Relaxed structures: P-62m Pd2Si(0001) on I4/mmm In(101)

1 cell of Pd2Si(0001) on 4 of In(101), with [11-20] along [010]; the film is strained by +2.9% and +2.3% in the plane and −4.9% along its normal. The learned potential PET-MAD placed the film on the substrate, for up to three pairs of terminations. DFT then relaxed up to 6 Å on each side of the interface, with the rest of the substrate held and the rest of the film rigid, and the same atoms of each slab alone.

The strained slab of P-62m Pd2Si(0001) alone (24 Pd and 12 Si atoms), relaxed in r2SCAN+rVV10:
36
Lattice="6.614 0 0 3.307 5.7638 0 0 0 25.6" pbc="T T F"
Si 8.362 4.672 7.046
Pd 3.815 1.074 7.122
Pd 7.115 2.511 7.121
Pd 4.232 4.669 7.12
Si 1.75 0.834 8.472
Si 5.056 2.752 8.482
Pd 5.965 0.494 8.684
Pd 2.656 3.086 8.684
Pd 6.544 4.679 8.683
Si 8.365 4.671 10.294
Pd 3.755 1.154 10.355
Pd 7.05 2.435 10.357
Pd 4.325 4.671 10.361
Pd 5.937 0.451 11.966
Si 1.747 0.83 11.965
Si 5.053 2.753 11.966
Pd 2.625 3.129 11.966
Pd 6.597 4.675 11.967
Pd 3.755 1.175 13.627
Pd 7.043 2.417 13.628
Pd 4.342 4.663 13.627
Si 8.364 4.673 13.627
Si 1.745 0.832 15.212
Si 5.054 2.754 15.22
Pd 5.936 0.446 15.28
Pd 2.623 3.132 15.279
Pd 6.598 4.679 15.28
Pd 3.777 1.125 16.911
Pd 7.08 2.462 16.908
Pd 4.283 4.669 16.912
Si 8.359 4.672 17.063
Si 1.742 0.831 18.253
Si 5.048 2.753 18.261
Pd 5.989 0.552 18.548
Pd 6.475 4.673 18.55
Pd 2.677 3.028 18.551

The interface (20 In, 24 Pd and 12 Si atoms), relaxed in r2SCAN+rVV10:
56
Lattice="6.614 0 0 3.307 5.7638 0 0 0 38.4" pbc="T T F"
In 1.653 1.05 6.95
In 4.96 1.05 6.95
In 3.307 3.932 6.95
In 6.614 3.932 6.95
In 3.307 0.064 9.658
In 6.614 0.064 9.658
In 4.961 2.946 9.658
In 8.268 2.946 9.658
In 3.307 1.969 12.289
In 6.614 1.969 12.289
In 4.96 4.851 12.289
In 8.267 4.851 12.289
In 3.275 3.931 14.796
In 5.082 0.921 15.047
In 6.626 3.743 14.979
In 1.85 0.865 15.105
In 4.239 3.011 17.394
In 7.864 3.169 17.652
In 5.957 0.606 17.994
In 5.832 5.588 18.021
Pd 1.285 1.596 19.889
Pd 5.256 3.214 19.892
Pd 7.92 4.788 19.872
Si 3.732 1.318 20.204
Si 3.731 5.071 20.331
Pd 5.724 0.964 21.636
Pd 2.953 3.161 21.608
Si 7.037 3.2 21.553
Pd 5.781 5.465 21.638
Pd 1.283 1.654 23.287
Pd 5.256 3.208 23.271
Pd 7.921 4.728 23.286
Si 3.721 1.272 23.383
Si 3.722 5.121 23.392
Pd 5.709 0.941 24.954
Pd 3.007 3.187 24.953
Si 7.03 3.197 24.953
Pd 5.728 5.463 24.953
Si 3.718 1.277 26.613
Pd 1.29 1.653 26.613
Pd 5.262 3.199 26.614
Pd 7.909 4.739 26.613
Si 3.719 5.118 26.612
Pd 5.715 0.951 28.232
Pd 2.997 3.192 28.228
Pd 5.724 5.449 28.23
Si 7.031 3.196 28.267
Pd 1.32 1.608 29.877
Pd 5.209 3.204 29.877
Pd 7.942 4.782 29.878
Si 3.723 1.276 30.068
Si 3.721 5.12 30.09
Pd 5.781 1.047 31.441
Pd 2.888 3.189 31.441
Pd 5.793 5.357 31.442
Si 7.027 3.198 31.53

The strained slab of P-62m Pd2Si(0001) alone (24 Pd and 12 Si atoms), relaxed in r2SCAN+rVV10:
36
Lattice="6.614 0 0 3.307 5.7638 0 0 0 25.6" pbc="T T F"
Pd 1.341 1.559 7.03
Pd 5.135 3.209 7.025
Pd 7.955 4.851 7.026
Si 3.707 1.288 7.353
Si 3.708 5.128 7.361
Si 7.018 3.208 8.51
Pd 5.737 0.995 8.647
Pd 2.944 3.207 8.642
Pd 5.745 5.421 8.649
Pd 1.28 1.674 10.285
Pd 5.263 3.209 10.29
Pd 7.903 4.739 10.291
Si 3.71 1.284 10.393
Si 3.716 5.13 10.405
Pd 5.703 0.952 11.974
Pd 3.002 3.199 11.973
Si 7.024 3.208 11.973
Pd 5.722 5.474 11.974
Si 3.713 1.288 13.634
Pd 1.285 1.664 13.634
Pd 5.256 3.21 13.635
Pd 7.904 4.75 13.634
Si 3.714 5.129 13.633
Pd 2.992 3.204 15.249
Pd 5.71 0.963 15.252
Si 7.025 3.208 15.288
Pd 5.719 5.461 15.251
Pd 1.315 1.619 16.898
Pd 5.204 3.215 16.897
Pd 7.937 4.793 16.898
Si 3.717 1.288 17.088
Si 3.716 5.132 17.11
Pd 5.775 1.059 18.462
Pd 2.882 3.2 18.461
Pd 5.787 5.369 18.463
Si 7.022 3.209 18.55
